Relaxed surfaces of ZnTe2Be (Pmn21)

Miller indices refer to the conventional cell with roughly a = 4.1 Å, b = 8.3 Å, c = 5.9 Å. A slab's termination, or an adsorbate's site, needn't be the most stable one. Unless it was free, the lattice is the bulk crystal's, which may come from another functional.

A (010) slab (4 Be, 8 Te and 4 Zn atoms), relaxed in r2SCAN+rVV10:
16
Lattice="4.134 0 0 0 5.8592 0 0 0 28.6275" pbc="T T F"
Te 0 1.233 6.942
Zn 2.067 2.565 7.625
Be 0 0.085 9.098
Te 2.067 4.557 9.26
Te 0 1.605 11.062
Be 2.067 2.988 11.157
Zn 0 0.045 13.178
Te 2.067 4.312 13.19
Te 0 1.382 15.437
Zn 2.067 2.975 15.45
Be 0 0.058 17.47
Te 2.067 4.535 17.565
Te 0 1.627 19.368
Be 2.067 3.015 19.53
Zn 0 5.495 21.003
Te 2.067 4.162 21.686

A (100) slab (6 Be, 12 Te and 6 Zn atoms), relaxed in r2SCAN+rVV10:
24
Lattice="5.8592 0 0 0 8.2976 0 0 0 24.5949" pbc="T T F"
Te 1.342 1.171 6.819
Te 1.579 5.059 7.089
Zn 0.318 7.242 7.6
Be 0.312 3.137 7.673
Zn 2.765 1.119 9.029
Be 2.845 5.126 9.176
Te 4.155 7.184 9.188
Te 4.388 3.202 9.261
Te 1.269 1.136 11.211
Be 5.778 3.163 11.308
Te 1.47 5.085 11.253
Zn 5.747 7.203 11.29
Zn 2.818 1.095 13.305
Te 4.399 3.213 13.342
Be 2.848 5.134 13.287
Te 4.198 7.162 13.384
Te 1.458 5.096 15.334
Te 1.226 1.113 15.407
Be 5.775 3.172 15.418
Zn 5.695 7.178 15.566
Be 3.242 5.161 16.922
Zn 3.247 1.056 16.995
Te 4.508 3.239 17.506
Te 4.272 7.126 17.776

A (010) slab (6 Be, 12 Te and 6 Zn atoms), relaxed in r2SCAN+rVV10 with the first 8 atoms held:
24
Lattice="4.134 0 0 0 5.8592 0 0 0 36.9251" pbc="T T F"
Zn 2.067 2.913 15.428
Te 0 1.325 15.454
Te 2.067 4.478 17.54
Be 0 5.85 17.492
Te 0 1.549 19.386
Be 2.067 2.92 19.433
Te 2.067 4.254 21.471
Zn 0 5.843 21.498
Te 0 1.187 6.943
Zn 2.067 2.519 7.624
Be 0 0.038 9.099
Te 2.067 4.51 9.257
Te 0 1.556 11.064
Be 2.067 2.941 11.153
Te 2.067 4.262 13.183
Zn 0 5.857 13.185
Te 0 1.332 23.742
Zn 2.067 2.928 23.74
Be 0 0.011 25.772
Te 2.067 4.486 25.861
Te 0 1.58 27.668
Be 2.067 2.967 27.826
Zn 0 5.448 29.302
Te 2.067 4.116 29.982
